Relaxed crystal structures

Cu3ScO3 (P63/mcm), relaxed in r2SCAN:
{"group": "P6_3/mcm", "cell": {"a": 5.839, "c": 5.522}, "sites": [["Cu", "6f", 0.5, 0, 0], ["Sc", "2b", 0, 0, 0], ["O", "6g", 0.2785, 0, 0.25]]}

Cu3ScO3 (P2/c), relaxed in r2SCAN:
{"group": "P2/c", "cell": {"a": 9.165, "b": 3.318, "c": 5.715, "beta": 102.76}, "sites": [["Cu", "2a", 0, 0, 0], ["Cu", "4g", 0.1938, 0.5749, 0.3166], ["Sc", "2f", 0.5, 0.2453, 0.25], ["O", "2e", 0, 0.3523, 0.25], ["O", "4g", 0.3896, 0.7456, 0.3781]]}

Cu3ScO3 (P2), relaxed in r2SCAN:
{"group": "P2", "cell": {"a": 37.31, "b": 3.281, "c": 5.65, "beta": 93.03}, "sites": [["O", "1a", 0, 0.358, 0], ["O", "1b", 0, 0.6179, 0.5], ["Cu", "2e", 0.0068, -0.0118, 0.2525], ["Cu", "2e", 0.0461, 0.6515, 0.9708], ["Cu", "2e", 0.0461, 0.3247, 0.5614], ["O", "2e", 0.0762, -0.0125, 0.7766], ["Cu", "2e", 0.1065, 0.6609, 0.5815], ["Cu", "2e", 0.1063, 0.31, 0.997], ["O", "2e", 0.1521, 0.3534, 0.5546], ["O", "2e", 0.1517, 0.6197, 0.0601], ["Cu", "2e", 0.1504, -0.011, 0.3057], ["Cu", "2e", 0.1588, -0.0153, 0.8091], ["Cu", "2e", 0.1995, 0.5574, 0.5627], ["Cu", "2e", 0.1993, 0.4217, 0.0783], ["O", "2e", 0.2467, 0.7337, 0.5771], ["O", "2e", 0.2465, 0.249, 0.0796], ["Sc", "2e", 0.2738, 0.2384, 0.4199], ["Sc", "2e", 0.2733, 0.7438, 0.9198], ["O", "2e", 0.3001, 0.2408, 0.7643], ["O", "2e", 0.3003, 0.7416, 0.2624], ["Cu", "2e", 0.349, 0.2407, 0.7818], ["Cu", "2e", 0.3491, 0.7418, 0.279], ["O", "2e", 0.3978, 0.2413, 0.7975], ["O", "2e", 0.3979, 0.7413, 0.2972], ["Sc", "2e", 0.4246, 0.2413, 0.1402], ["Sc", "2e", 0.4245, 0.7413, 0.6402], ["O", "2e", 0.4512, 0.2413, 0.4833], ["O", "2e", 0.4512, 0.7413, 0.9829], ["Cu", "1d", 0.5, 0.2413, 0.5], ["Cu", "1c", 0.5, 0.7413, 0]]}

Cu3ScO3 (P2/c), no spin, relaxed in r2SCAN:
{"group": "P2/c", "cell": {"a": 45.824, "b": 3.308, "c": 5.713, "beta": 92.24}, "sites": [["Cu", "2a", 0, 0, 0], ["O", "2e", 0, 0.3475, 0.25], ["Cu", "4g", 0.0395, 0.5001, 0.2625], ["O", "4g", 0.079, 0.6525, 0.2751], ["Cu", "4g", 0.079, -0.0001, 0.025], ["Cu", "4g", 0.1185, 0.5021, 0.2872], ["O", "4g", 0.1581, 0.3503, 0.2989], ["Cu", "4g", 0.1572, -0.0015, 0.0494], ["Cu", "4g", 0.1958, 0.5763, 0.314], ["O", "4g", 0.234, 0.7452, 0.3339], ["Sc", "4g", 0.2557, 0.752, 0.0086], ["O", "4g", 0.277, 0.7508, 0.6813], ["Cu", "4g", 0.3167, 0.7507, 0.6935], ["O", "4g", 0.3564, 0.75, 0.7057], ["Sc", "4g", 0.3778, 0.75, 0.379], ["O", "4g", 0.3992, 0.75, 0.0523], ["Cu", "4g", 0.4389, 0.75, 0.0645], ["O", "4g", 0.4786, 0.75, 0.0767], ["Sc", "2f", 0.5, 0.25, 0.25]]}

Cu3ScO3 (I4132), relaxed in r2SCAN:
{"group": "I4_132", "cell": {"a": 9.341}, "sites": [["Sc", "8a", 0.125, 0.125, 0.125], ["O", "24g", 0.125, 0.1036, 0.3536], ["Cu", "24f", 0.3967, 0, 0.25]]}

Cu3ScO3 (P-1), relaxed in r2SCAN:
{"group": "P-1", "cell": {"a": 5.617, "b": 6.563, "c": 28.575, "alpha": 89.6, "beta": 85.58, "gamma": 59.29}, "sites": [["Sc", "2i", 0.2365, 0.0045, 0.0277], ["Cu", "2i", 0.2361, 0.505, 0.0284], ["O", "2i", 0.4611, 0.1841, 0.0285], ["O", "2i", 0.0107, 0.8258, 0.0281], ["Sc", "2i", 0.7081, 0.0147, 0.0853], ["Cu", "2i", 0.709, 0.5131, 0.0847], ["O", "2i", 0.9354, 0.1929, 0.085], ["O", "2i", 0.4842, 0.8338, 0.0841], ["Sc", "2i", 0.1846, 0.0188, 0.1398], ["Cu", "2i", 0.1891, 0.517, 0.1411], ["O", "2i", 0.4103, 0.1956, 0.1426], ["O", "2i", 0.9617, 0.8388, 0.1394], ["Sc", "2i", 0.6688, 0.0093, 0.1998], ["Cu", "2i", 0.6585, 0.5186, 0.196], ["O", "2i", 0.884, 0.2009, 0.1995], ["O", "2i", 0.4394, 0.839, 0.1957], ["Sc", "2i", 0.1372, 0.0098, 0.2496], ["Cu", "2i", 0.1684, 0.4969, 0.2505], ["O", "2i", 0.3731, 0.1794, 0.2604], ["O", "2i", 0.9645, 0.8081, 0.2418], ["O", "2i", 0.0368, 1.0019, 0.3203], ["Cu", "2i", 0.3873, 0.2428, 0.3249], ["Cu", "2i", 0.8801, 0.3086, 0.3427], ["Cu", "2i", 0.3789, 0.8178, 0.3421], ["Cu", "2i", 0.8918, 0.8107, 0.3369], ["O", "2i", 0.7406, 0.6255, 0.3535], ["O", "2i", 0.3577, 0.3215, 0.3902], ["Cu", "2i", 0.6992, 0.6538, 0.418], ["Cu", "2i", 0.2037, 0.6371, 0.414], ["Cu", "2i", 0.6974, 0.1398, 0.415], ["Cu", "2i", 0.2039, 0.1442, 0.4159], ["O", "2i", 0.0503, 0.9574, 0.4357], ["O", "2i", 0.6482, 0.6848, 0.4823], ["Cu", "1b", 0, 0, 0.5], ["Cu", "1f", 0.5, 0, 0.5], ["Cu", "1g", 0, 0.5, 0.5], ["Cu", "1h", 0.5, 0.5, 0.5]]}

Cu2O (Pn-3m), no spin, relaxed in r2SCAN:
{"group": "Pn-3m", "origin": 1, "cell": {"a": 4.246}, "sites": [["O", "2a", 0, 0, 0], ["Cu", "4b", 0.25, 0.25, 0.25]]}

Cu3ScO3 (P2/c), relaxed in r2SCAN:
{"group": "P2/c", "cell": {"a": 45.826, "b": 3.309, "c": 5.714, "beta": 92.54}, "sites": [["Cu", "2a", 0, 0, 0], ["O", "2e", 0, 0.3474, 0.25], ["Cu", "4g", 0.0395, 0.5001, 0.2636], ["O", "4g", 0.079, 0.6525, 0.2771], ["Cu", "4g", 0.079, 0.0002, 0.0272], ["Cu", "4g", 0.1185, 0.5019, 0.2911], ["O", "4g", 0.1581, 0.3502, 0.3055], ["Cu", "4g", 0.1573, 0.0015, 0.0546], ["Cu", "4g", 0.1958, 0.5762, 0.3158], ["O", "4g", 0.2341, 0.7452, 0.3215], ["Sc", "4g", 0.2557, 0.7519, 0.6612], ["O", "4g", 0.2771, 0.7508, 0.0029], ["Cu", "4g", 0.3168, 0.7506, 0.0172], ["O", "4g", 0.3564, 0.75, 0.0317], ["Sc", "4g", 0.3778, 0.75, 0.7059], ["O", "4g", 0.3992, 0.75, 0.3801], ["Cu", "4g", 0.4389, 0.75, 0.3946], ["O", "4g", 0.4786, 0.75, 0.4089], ["Sc", "2f", 0.5, 0.25, 0.25]]}

Cu3ScO3 (P2/c), relaxed in r2SCAN:
{"group": "P2/c", "cell": {"a": 19.584, "b": 6.328, "c": 5.601, "beta": 95.18}, "sites": [["Cu", "2a", 0, 0, 0], ["Cu", "2c", 0, 0.5, 0], ["O", "4g", 0.0491, 0.2503, 0.5158], ["Cu", "4g", 0.1087, 0.2396, 0.2816], ["Cu", "4g", 0.11, 0.2608, 0.7852], ["O", "4g", 0.1699, 0.2457, 0.0545], ["Cu", "4g", 0.2153, 0.0043, 0.9333], ["Cu", "4g", 0.221, 0.4733, 0.2084], ["O", "4g", 0.2996, 0.8771, 0.8582], ["O", "4g", 0.3002, 0.6203, 0.3447], ["Sc", "4g", 0.3535, 0.8728, 0.5362], ["Sc", "4g", 0.3551, 0.6278, 0.0363], ["O", "4g", 0.4065, 0.8777, 0.2228], ["O", "4g", 0.4066, 0.6261, 0.7192], ["Cu", "2f", 0.5, 0.8796, 0.25], ["Cu", "2f", 0.5, 0.3714, 0.25]]}

Cu3ScO3 (P2221), relaxed in r2SCAN:
{"group": "P222_1", "cell": {"a": 12.127, "b": 3.309, "c": 8.471}, "sites": [["Sc", "2a", 0.1519, 0, 0], ["Sc", "2c", 0, 0.5068, 0.25], ["O", "2b", 0.2682, 0.5, 0], ["O", "2b", 0.0391, 0.5, 0], ["O", "4e", 0.1116, 0.0064, 0.2414], ["O", "2b", 0.687, 0.5, 0], ["O", "2d", 0.5, 0.1051, 0.25], ["Cu", "4e", 0.3827, 0.3113, 0.1287], ["Cu", "4e", 0.4106, 0.7843, 0.374], ["Cu", "4e", 0.2224, 0.2127, 0.3639]]}

Cu3ScO3 (P2/c), no spin, relaxed in r2SCAN:
{"group": "P2/n", "cell": {"a": 3.314, "b": 12.459, "c": 4.121, "beta": 88.99}, "sites": [["Sc", "2e", 0.25, 0.0745, 0.25], ["O", "2f", 0.75, 0.1854, 0.25], ["O", "2f", 0.75, 0.9654, 0.25], ["O", "2f", 0.75, 0.6036, 0.25], ["Cu", "4g", 0.5215, 0.296, 0.495], ["Cu", "2b", 0, 0.5, 0.5]]}

Cu3ScO3 (C2221), relaxed in r2SCAN:
{"group": "C222_1", "cell": {"a": 49.285, "b": 3.288, "c": 8.486}, "sites": [["O", "4a", 0.998, 0.5, 0], ["O", "8c", 0.0517, 0.0375, 0.225], ["Cu", "8c", 0.0239, 0.7644, 0.1219], ["Cu", "8c", 0.0276, 0.2624, 0.3693], ["Cu", "8c", 0.0812, 0.282, 0.1223], ["Cu", "8c", 0.0732, 0.7633, 0.369], ["O", "4a", 0.9024, 0.5, 0], ["O", "4a", 0.1092, 0.5, 0], ["Cu", "8c", 0.1199, 0.2102, 0.3633], ["Sc", "4a", 0.1377, 0, 0], ["O", "8c", 0.1474, 0.0045, 0.2411], ["O", "4a", 0.1656, 0.5, 0], ["Sc", "8c", 0.1749, 0.5038, 0.2484], ["O", "4a", 0.817, 0.5, 0], ["O", "8c", 0.2024, 0.0033, 0.2583], ["Sc", "4a", 0.789, 0, 0], ["O", "4a", 0.7615, 0.5, 0], ["Cu", "8c", 0.2343, 0.002, 0.1491]]}

Cu3ScO3 (Pccm), relaxed in r2SCAN:
{"group": "Pccm", "cell": {"a": 21.611, "b": 4.069, "c": 6.477}, "sites": [["Sc", "2a", 0, 0, 0], ["O", "2c", 0, 0.5, 0], ["Sc", "4j", 0.0905, 0.5, 0.25], ["O", "4i", 0.0631, 0, 0.25], ["O", "4q", 0.1409, 0.5091, 0], ["Cu", "4q", 0.2213, 0.3885, 0], ["O", "4q", 0.2993, 0.2189, 0], ["Cu", "4i", 0.3025, 0, 0.25], ["Cu", "4q", 0.3653, 0.5043, 0], ["O", "4q", 0.4331, 0.7785, 0], ["Cu", "4i", 0.4333, 0, 0.25], ["Cu", "2b", 0.5, 0.5, 0]]}

Cu3ScO3 (C2221), relaxed in r2SCAN+rVV10:
{"group": "C222_1", "cell": {"a": 49.216, "b": 3.27, "c": 8.452}, "sites": [["O", "4a", 0.9978, 0.5, 0], ["O", "8c", 0.0517, 0.037, 0.2232], ["Cu", "8c", 0.0237, 0.7639, 0.1221], ["Cu", "8c", 0.0278, 0.2613, 0.3691], ["Cu", "8c", 0.0813, 0.281, 0.1222], ["Cu", "8c", 0.0731, 0.7631, 0.3687], ["O", "4a", 0.9025, 0.5, 0], ["O", "4a", 0.1094, 0.5, 0], ["Cu", "8c", 0.1198, 0.21, 0.3631], ["Sc", "4a", 0.1377, 0, 0], ["O", "8c", 0.1473, 0.003, 0.2417], ["O", "4a", 0.1658, 0.5, 0], ["Sc", "8c", 0.1749, 0.5033, 0.2484], ["O", "4a", 0.8171, 0.5, 0], ["O", "8c", 0.2024, 0.0029, 0.2578], ["Sc", "4a", 0.789, 0, 0], ["O", "4a", 0.7616, 0.5, 0], ["Cu", "8c", 0.2344, 0.0018, 0.1494]]}

Cu3ScO3 (P-1), relaxed in r2SCAN+rVV10:
{"group": "P-1", "cell": {"a": 5.589, "b": 6.559, "c": 28.397, "alpha": 89.49, "beta": 85.53, "gamma": 59.34}, "sites": [["Sc", "2i", 0.2366, 0.0041, 0.0278], ["Cu", "2i", 0.2357, 0.5047, 0.0285], ["O", "2i", 0.4606, 0.1843, 0.0286], ["O", "2i", 0.0109, 0.8252, 0.0282], ["Sc", "2i", 0.708, 0.014, 0.0855], ["Cu", "2i", 0.7095, 0.5122, 0.0848], ["O", "2i", 0.9352, 0.1923, 0.0852], ["O", "2i", 0.4848, 0.8325, 0.0842], ["Sc", "2i", 0.1846, 0.0173, 0.1402], ["Cu", "2i", 0.1891, 0.5154, 0.1415], ["O", "2i", 0.4103, 0.1944, 0.143], ["O", "2i", 0.9623, 0.8367, 0.1397], ["Sc", "2i", 0.6688, 0.0072, 0.2003], ["Cu", "2i", 0.659, 0.5163, 0.1964], ["O", "2i", 0.8842, 0.1988, 0.1999], ["O", "2i", 0.4399, 0.8362, 0.1961], ["Sc", "2i", 0.1377, 0.0075, 0.2503], ["Cu", "2i", 0.1689, 0.4942, 0.2508], ["O", "2i", 0.3739, 0.1769, 0.2608], ["O", "2i", 0.9638, 0.8058, 0.2427], ["O", "2i", 0.035, -0.0004, 0.3211], ["Cu", "2i", 0.3885, 0.2407, 0.3252], ["Cu", "2i", 0.8781, 0.3056, 0.3431], ["Cu", "2i", 0.3788, 0.8142, 0.3425], ["Cu", "2i", 0.8916, 0.8069, 0.3369], ["O", "2i", 0.7416, 0.6209, 0.3533], ["O", "2i", 0.3573, 0.32, 0.3906], ["Cu", "2i", 0.6998, 0.652, 0.418], ["Cu", "2i", 0.2045, 0.6337, 0.4145], ["Cu", "2i", 0.6975, 0.1365, 0.4155], ["Cu", "2i", 0.2046, 0.1417, 0.4163], ["O", "2i", 0.0525, 0.9531, 0.4356], ["O", "2i", 0.6471, 0.6859, 0.4825], ["Cu", "1b", 0, 0, 0.5], ["Cu", "1f", 0.5, 0, 0.5], ["Cu", "1g", 0, 0.5, 0.5], ["Cu", "1h", 0.5, 0.5, 0.5]]}

Cu3ScO3 (Pnna), relaxed in r2SCAN:
{"group": "Pnna", "cell": {"a": 5.437, "b": 15.945, "c": 7.737}, "sites": [["Cu", "8e", 0.0809, 0.1681, 0.2482], ["Cu", "8e", 0.1213, 0.7371, 0.026], ["Cu", "8e", 0.149, 0.5701, 0.9704], ["Sc", "8e", 0.0488, 0.0789, 0.8783], ["O", "4c", 0.25, 0, 0.0565], ["O", "4c", 0.25, 0, 0.7091], ["O", "8e", 0.1031, 0.64, 0.16], ["O", "8e", 0.1467, 0.6558, 0.5677]]}

Cu3ScO3 (Pnna), relaxed in r2SCAN+rVV10:
{"group": "Pnna", "cell": {"a": 5.412, "b": 15.915, "c": 7.705}, "sites": [["Cu", "8e", 0.0818, 0.1683, 0.2491], ["Cu", "8e", 0.1197, 0.7374, 0.0257], ["Cu", "8e", 0.1474, 0.57, 0.9706], ["Sc", "8e", 0.0488, 0.079, 0.8782], ["O", "4c", 0.25, 0, 0.0575], ["O", "4c", 0.25, 0, 0.709], ["O", "8e", 0.1003, 0.6404, 0.1597], ["O", "8e", 0.1464, 0.6557, 0.5682]]}
